Relaxed surfaces of Sr2Si5N8 (Cc)

Miller indices refer to the conventional cell with roughly a = 14.7 Å, b = 5.7 Å, c = 9.7 Å, beta = 112.0°. A slab's termination, or an adsorbate's site, needn't be the most stable one. Unless it was free, the lattice is the bulk crystal's, which may come from another functional.

A (110) slab (32 N, 20 Si and 8 Sr atoms), relaxed in r2SCAN+rVV10 with the first 22 atoms held:
60
Lattice="7.8182 0 0 -3.5106 9.0838 0 0 0 25.8905" pbc="T T F"
Si 6.141 1.265 11.245
Sr 2.928 7.061 11.243
Si 0.698 3.299 11.35
N 0.416 5.046 11.413
Si -1.073 7.835 11.389
N 2.094 0.474 11.609
N 4.574 1.939 11.583
Sr 5.614 4.435 11.881
N 7.049 0.373 12.423
Si 0.806 0.871 12.806
N -0.649 7.166 12.939
N 1.01 2.609 12.952
Si 0.479 5.834 13.017
N 2.072 6.193 13.472
Sr 3.621 2.109 13.931
N 4.615 4.652 14.14
N -0.355 4.734 14.164
N 1.332 0.166 14.336
Si 0.709 3.385 14.51
Si -1.026 7.934 14.459
Si 3.067 5.298 14.583
Sr 2.781 8.56 14.608
N 1.45 8.003 7.699
Si 2.578 6.911 8.099
N 4.221 6.942 8.177
Sr 5.734 2.817 8.671
N -1.06 5.346 8.853
N 1.822 5.581 9.041
N 3.395 0.995 9.109
Si 1.018 8.793 9.144
Sr 0.692 0.166 9.175
Si 5.262 6.048 9.236
Si 2.769 4.329 9.636
N 4.353 4.612 9.71
Si 0.212 5.889 9.783
N 6.016 0.245 9.854
N 0.297 7.555 10.306
N 2.148 3.028 10.448
Si 3.181 1.575 10.683
N -0.651 2.565 10.682
N -2.418 7.047 10.674
Si -1.834 4.974 15.1
N 2.144 3.973 15.183
N 0.396 8.387 15.182
N -1.801 6.736 15.524
N 0.074 2.209 15.601
N 5.169 1.643 15.939
Si 1.12 0.903 16.021
N 3.263 6.266 16.057
Si 4.609 7.143 16.342
Si 4.084 0.393 16.51
Si 6.497 2.561 16.642
N 6.153 4.229 16.6
Sr 0.717 6.257 16.647
N 2.576 1.159 16.783
N 4.353 8.739 16.839
Sr 3.63 3.432 17.154
Si 6.421 0.329 17.718
N 1.514 8.519 17.659
N 6.767 1.86 18.174

A (010) slab (64 N, 40 Si and 16 Sr atoms), relaxed in r2SCAN+rVV10:
120
Lattice="9.7386 0 0 -4.1019 13.4295 0 0 0 27.7588" pbc="T T F"
N -1.616 6.545 7.625
N 0.841 8.457 7.681
N 2.861 10.626 8.135
N 0.095 4.169 8.205
Sr 2.659 6.594 8.188
Sr 6.128 8.416 8.177
Si -1.281 5.049 8.254
Si 1.419 9.888 8.259
Si -0.403 7.513 8.423
N -1.462 8.595 9.291
N 7.363 4.396 9.523
N 5.393 6.404 9.485
Si 3.736 10.198 9.527
Si 0.793 4.766 9.641
N 0.402 6.522 9.632
N 3.686 8.456 9.567
N 0.464 10.618 9.588
N 5.36 10.704 9.724
N 2.471 4.568 9.794
Si 5.788 4.884 9.899
Si -1.052 10.001 9.964
N 1.334 13.254 10.54
N 7.856 1.741 10.648
Si 4.596 7.488 10.653
Si 8.129 3.369 10.832
Si 1.33 11.608 10.82
Sr 5.531 13.357 10.804
Sr 3.592 1.588 10.889
N -0.027 4.052 11.03
N 2.843 10.75 11.015
N 4.881 4.092 11.072
Sr -1.849 6.745 11.053
Sr 1.625 8.246 11.129
Si 3.272 4.918 11.234
Si 5.99 10.098 11.181
N -2.023 10.59 11.165
Si 6.638 0.755 11.356
N 5.841 8.401 11.429
N 3.536 6.561 11.634
N 0.868 1.77 12.319
N 0.464 11.063 12.35
N -1.464 13.106 12.339
N 5.71 1.784 12.407
Si 0.855 3.452 12.395
N 7.354 4.066 12.352
N 3.412 13.093 12.409
Si 5.731 3.438 12.515
Si -1.255 11.449 12.477
Si 3.605 11.422 12.452
N 2.493 4.061 12.569
N 5.331 11.048 12.563
Si 1.772 0.758 13.376
N -1.41 6.537 13.447
N 0.886 8.455 13.524
Si 8.207 4.859 13.695
Si 1.159 10.123 13.706
Sr 0.856 13.323 13.728
Sr 8.357 1.574 13.789
N 0.033 4.063 13.848
N 2.82 10.672 13.829
N 4.871 3.957 13.929
N -2.018 10.778 13.911
Sr 2.907 6.608 14.031
Sr 6.306 8.289 13.97
Si 3.21 3.409 14.052
Si 6.156 11.574 14.064
N 2.937 1.74 14.234
N -3.461 13.252 14.311
Si -0.279 7.472 14.383
N 7.382 4.333 15.196
Si 3.68 10.153 15.244
N 0.442 10.776 15.19
Si 0.796 4.735 15.282
Si 5.656 4.707 15.307
N 5.463 6.378 15.349
N 2.515 4.348 15.409
N 0.586 6.391 15.42
N -1.183 8.485 15.44
N 3.659 8.498 15.352
Si -1.196 10.167 15.364
N 5.303 10.781 15.407
N 1.485 13.276 16.125
N 7.891 1.686 16.33
Si 4.587 7.469 16.403
Si 1.221 11.633 16.525
Sr 3.676 1.531 16.63
Si 8.041 3.383 16.578
N 0.028 3.875 16.593
Sr 0.202 0.031 16.706
N 4.894 4.035 16.744
N -2.078 10.767 16.729
N 2.83 10.807 16.687
Si 3.38 4.893 16.939
Sr 1.541 8.303 16.87
Si 6.078 10.084 16.927
Sr 7.582 6.642 16.955
Si 6.647 0.773 17.106
N 5.806 8.455 17.111
N 3.385 6.539 17.219
Si 0.999 3.286 17.795
Si 3.738 11.599 17.859
N 7.411 3.989 18.035
N 0.421 11.283 17.965
Si -1.258 11.481 18.118
N -1.649 13.236 18.127
N 5.737 1.741 18.192
Si 5.787 3.483 18.232
N 2.515 3.904 18.171
N 5.312 11.111 18.236
N 3.342 13.119 18.274
N 0.589 1.88 18.468
Si 1.648 0.798 19.336
Si 3.47 3.174 19.5
Si -3.332 11.764 19.505
Sr 8.179 1.701 19.582
N 4.912 3.911 19.624
N -1.956 10.884 19.553
Sr 0.608 13.308 19.57
N 2.892 1.742 20.077
N -3.667 13.26 20.134

A (110) slab (32 N, 20 Si and 8 Sr atoms), relaxed in r2SCAN+rVV10 with the first 25 atoms held:
60
Lattice="7.8182 0 0 -3.5106 9.0838 0 0 0 25.4951" pbc="T T F"
N -0.662 2.562 10.842
Si 3.134 1.64 10.872
N -2.427 7.1 10.866
Si 6.141 1.265 11.379
Sr 2.928 7.061 11.377
Si 0.698 3.299 11.483
N 0.416 5.046 11.546
Si -1.073 7.835 11.522
N 2.094 0.474 11.742
N 4.574 1.939 11.717
Sr 5.614 4.435 12.014
N 7.049 0.373 12.556
Si 0.806 0.871 12.939
N 1.01 2.609 13.085
N -0.649 7.166 13.072
Si 0.479 5.834 13.15
N 2.072 6.193 13.605
Sr 3.621 2.109 14.065
N -0.355 4.734 14.297
N 4.615 4.652 14.274
N 1.332 0.166 14.469
Si 0.709 3.385 14.643
Si -1.026 7.934 14.593
Si 3.067 5.298 14.716
Sr 2.781 8.56 14.741
Si 2.889 1.726 7.775
N 1.442 7.99 7.85
N 3.192 3.335 7.95
Si 2.536 6.833 8.233
N 4.178 6.961 8.366
Sr 5.81 3.109 8.71
N -1.107 5.404 9.058
N 1.797 5.547 9.156
Sr 0.536 0.138 9.312
N 3.36 0.911 9.274
Si 1.041 8.704 9.318
Si 2.836 4.161 9.406
Si 5.191 6.075 9.46
Si 0.248 5.867 9.923
N 5.972 0.231 10.023
N 4.27 4.742 10.048
N 0.305 7.542 10.47
N 2.139 3.035 10.567
Si -1.838 5.027 15.194
N 2.126 3.977 15.322
N 0.386 8.494 15.33
N -1.775 6.72 15.64
N 0.002 2.179 15.695
Si 1.058 0.834 16.144
N 3.311 6.23 16.205
Si 6.365 2.583 16.42
N 5.107 1.581 16.481
Si 4.63 7.195 16.49
N 6.143 4.203 16.699
Sr 0.681 6.092 16.743
Si 3.861 0.395 16.777
N 2.478 1.386 16.829
N 4.42 8.746 16.902
Sr 3.566 3.556 17.279
N 0.637 8.185 17.803

A (110) slab (32 N, 20 Si and 8 Sr atoms), relaxed in r2SCAN+rVV10 with the first 25 atoms held:
60
Lattice="7.8182 0 0 -3.5106 9.0838 0 0 0 25.4951" pbc="T T F"
N -0.662 2.562 10.842
Si 3.134 1.64 10.872
N -2.427 7.1 10.866
Si 6.141 1.265 11.379
Sr 2.928 7.061 11.377
Si 0.698 3.299 11.483
N 0.416 5.046 11.546
Si -1.073 7.835 11.522
N 2.094 0.474 11.742
N 4.574 1.939 11.717
Sr 5.614 4.435 12.014
N 7.049 0.373 12.556
Si 0.806 0.871 12.939
N 1.01 2.609 13.085
N -0.649 7.166 13.072
Si 0.479 5.834 13.15
N 2.072 6.193 13.605
Sr 3.621 2.109 14.065
N -0.355 4.734 14.297
N 4.615 4.652 14.274
N 1.332 0.166 14.469
Si 0.709 3.385 14.643
Si -1.026 7.934 14.593
Si 3.067 5.298 14.716
Sr 2.781 8.56 14.741
Si 2.902 1.726 7.771
N 1.444 7.99 7.849
N 3.186 3.338 7.944
Si 2.54 6.832 8.234
N 4.18 6.966 8.365
Sr 5.812 3.115 8.711
N -1.105 5.406 9.055
N 1.798 5.548 9.155
Sr 0.54 0.143 9.324
N 3.361 0.911 9.272
Si 1.039 8.703 9.32
Si 2.835 4.16 9.404
Si 5.192 6.077 9.459
Si 0.248 5.865 9.926
N 5.972 0.229 10.022
N 4.272 4.74 10.04
N 0.304 7.542 10.466
N 2.138 3.035 10.563
Si -1.836 5.023 15.199
N 2.134 3.965 15.319
N 0.382 8.509 15.306
N 0.005 2.178 15.698
N -1.777 6.719 15.65
Si 1.052 0.825 16.141
N 3.298 6.238 16.204
Si 6.363 2.574 16.422
N 5.116 1.556 16.481
Si 4.624 7.193 16.491
N 6.124 4.192 16.698
Si 3.875 0.361 16.783
N 2.477 1.349 16.845
Sr 0.672 6.209 16.787
N 4.41 8.744 16.902
Sr 3.555 3.535 17.295
N 0.626 8.283 17.981

A (001) slab (32 N, 20 Si and 8 Sr atoms), relaxed in r2SCAN+rVV10 with the first 30 atoms held:
60
Lattice="5.6895 0 0 -2.8448 7.2822 0 0 0 32.7976" pbc="T T F"
Si 2.872 1.883 12.19
Sr -1.481 5.449 12.831
N 2.859 3.407 12.863
N -0.106 0.405 13.365
N 0.933 5.319 13.387
N 2.751 0.693 13.472
Si 1.223 6.896 13.938
Si 1.812 4.001 14.092
Si 1.237 0.997 14.386
N 1.025 2.626 14.809
Sr 4.23 2.573 15.331
N 2.858 4.682 15.292
N 1.408 7.043 15.678
N -1.457 7.127 15.69
Si 2.866 6.139 16.118
Si -0.027 7.281 16.68
Sr 1.481 3.564 17.321
N 2.831 1.523 17.353
N -0.933 3.434 17.877
N 2.951 5.803 17.854
N 0.094 6.091 17.962
Si -1.223 5.011 18.428
Si 3.877 2.116 18.582
Si 1.608 6.395 18.876
N 4.664 0.741 19.299
Sr 1.46 0.688 19.821
N 2.831 2.797 19.782
N -1.408 5.159 20.168
N 1.457 5.243 20.18
Si 2.824 4.254 20.608
Si 1.825 3.554 8.138
Sr 4.144 0.058 8.299
N 2.261 5.109 8.577
N -1.2 7.12 8.793
N 2.969 2.397 8.902
N 0.371 2.585 8.936
Si 1.595 1.388 9.465
Si -2.081 5.825 9.543
Si 4.466 2.919 9.779
N -1.196 4.536 10.228
N 2.657 6.568 10.787
Sr 1.301 4.441 11.011
N 1.47 1.519 11.201
N 4.332 1.801 11.164
Si -0.059 0.734 11.627
Si 0.025 5.386 21.191
Sr 4.233 1.649 21.828
N 0.025 6.9 21.892
N 2.723 3.914 22.31
N 0.97 1.525 22.405
N -0.113 4.179 22.447
Si 1.203 3.124 22.94
Si 1.797 0.185 23.138
Si -1.63 4.48 23.39
N -1.903 6.113 23.738
N 2.942 0.799 24.352
Sr 1.344 5.904 24.396
N 1.487 3.299 24.64
N 4.192 3.403 24.709
Si 2.889 2.386 24.775

A (11-1) slab (48 N, 30 Si and 12 Sr atoms), relaxed in r2SCAN+rVV10 with the first 34 atoms held:
90
Lattice="7.8182 0 0 2.2373 9.8013 0 0 0 29.8095" pbc="T T F"
N 6.164 6.827 12.399
N 1.332 2.141 12.622
N 7.864 4.559 12.614
N 5.099 9.434 12.555
N 5.086 4.351 13.131
Sr 3.544 6.56 13.121
Sr 6.292 1.703 13.22
Si 6.446 5.316 13.279
Si 6.227 8.35 13.333
Si 2.484 1.095 13.43
N 7.82 8.897 13.526
Si 1.064 3.588 13.649
N 3.899 1.939 13.679
N 2.504 4.292 14.203
Si 4.071 3.542 14.278
N 2.545 7.952 14.914
N 5.392 8.034 14.89
Si 8.815 8.734 14.943
N 1.741 0.678 14.976
N 7.842 3.067 15.008
N 6.758 5.589 15.002
Si 3.908 8.795 15.468
N 6.831 0.522 15.581
Si 0.368 1.494 15.743
N 4.979 3.417 15.75
Si 6.554 4.042 15.807
Si 6.457 7.078 15.904
Sr 4.368 0.762 16.034
Sr 1.55 5.69 16.097
N 7.881 7.912 16.13
N 4.094 8.95 17.254
N 0.791 1.756 17.411
N 7.08 4.265 17.478
N 5.794 6.682 17.469
N 7.14 7.331 7.696
N 3.318 0.057 7.891
Sr 4.782 4.28 7.937
N 2.521 2.896 7.985
Sr 2.921 9.248 8.056
N 7.423 2.158 8.16
Si 6.778 8.827 8.471
Si 0.982 2.95 8.58
N 2.153 6.666 8.593
Si 8.309 6.651 8.622
Si 3.288 1.528 8.736
N 8.303 9.563 8.82
Si 6.281 1.412 9.288
N 4.765 2.214 9.314
N 4.678 5.794 9.972
N 7.564 6.007 10.081
Si 3.129 6.587 10.05
N 6.1 8.38 10.138
N 2.17 1.023 10.19
N 0.978 3.47 10.232
Si 6.01 6.687 10.56
N 3.357 8.212 10.612
Si 4.714 9.203 10.827
N 7.073 1.284 10.867
Si 0.824 1.892 10.972
Si 8.573 4.979 11.055
Sr 8.722 8.541 11.148
Sr 3.657 3.509 11.177
N 2.215 5.765 11.267
Sr 4.055 3.81 17.979
Sr 9.256 8.73 17.97
Si 1.953 0.674 18.119
N 3.005 6.446 18.111
Si 4.363 7.464 18.177
Si 8.211 3.168 18.332
N 3.539 1.196 18.419
Si 6.819 5.735 18.505
N 1.745 4.054 18.725
N 8.19 6.461 19.188
Si 1.93 5.681 19.266
N 1.03 0.297 19.46
N 5.942 0.228 19.917
Si 4.382 1.003 19.944
N 5.731 5.131 19.853
N 7.454 2.656 19.96
N 4.617 7.73 19.988
Si 5.993 3.467 20.249
Si 7.482 0.77 20.43
N 4.6 2.675 20.428
Si 4.354 6.121 20.565
N 2.829 5.487 20.763
Si 4.071 9.404 20.826
N 3.37 0.256 21.121
Sr 2.203 2.919 21.102
Sr 7.264 8.067 21.118
N 0.455 0.079 21.807
